Relaxed structures from a DFT study of the gas-phase ligand exchange MoF6 + Al(CH3)2Cl → MoClF5 + Al(CH3)2F

They can include metastable forms and fragments. Learned potentials proposed many of the starting structures.

The products' complex (1 Al, 2 C, 1 Cl, 6 F, 6 H and 1 Mo atoms, singlet), relaxed in ωB97X-D3(BJ):
17
pbc="F F F"
Mo -2.034 0.236 -0.924
F -1.97 -0.612 -2.529
F -3.171 0.559 0.455
F -0.015 -0.292 -1.245
F -0.836 0.509 0.79
F -3.545 0.83 -1.764
F -1.998 -1.456 -0.245
Al 0.835 -0.094 0.362
C 1.134 -1.825 1.18
H 0.352 -2.553 0.905
H 1.136 -1.747 2.281
H 2.108 -2.253 0.889
C 2.089 1.385 0.302
H 3.084 1.051 -0.039
H 1.766 2.201 -0.363
H 2.229 1.818 1.308
Cl -1.164 2.244 -1.364

An intermediate (1 Al, 2 C, 1 Cl, 6 F, 6 H and 1 Mo atoms, singlet), relaxed in ωB97X-D3(BJ):
17
pbc="F F F"
Mo 1.477 1.719 0.576
F 0.321 2.447 -0.614
F 0.899 0.083 -0.599
F 2.928 1.252 -0.411
F 2.353 3.315 0.394
F 1.207 2.523 2.187
F 2.038 0.339 1.627
Al -0.681 -0.734 -0.227
C -1.966 -0.308 -1.613
H -1.955 0.765 -1.863
H -2.993 -0.567 -1.303
H -1.761 -0.868 -2.541
C -0.327 -2.443 0.612
H 0.445 -2.355 1.395
H 0.025 -3.189 -0.121
H -1.234 -2.859 1.084
Cl -0.777 0.881 1.416

The reactants' complex (1 Al, 2 C, 1 Cl, 6 F, 6 H and 1 Mo atoms, singlet), relaxed in ωB97X-D3(BJ):
17
pbc="F F F"
Mo -0.028 2.465 -0.036
F 0.247 1.862 -1.712
F -0.074 0.674 0.549
F -0.009 4.179 -0.583
F -1.818 2.354 -0.301
F -0.346 2.951 1.68
F 1.743 2.494 0.29
Al 0.478 -1.275 -0.099
C 0.501 -2.148 1.635
H 1.175 -1.635 2.34
H 0.862 -3.187 1.546
H -0.503 -2.19 2.092
C -0.933 -1.444 -1.429
H -0.866 -0.67 -2.211
H -1.937 -1.388 -0.974
H -0.866 -2.419 -1.941
Cl 2.372 -0.623 -0.847
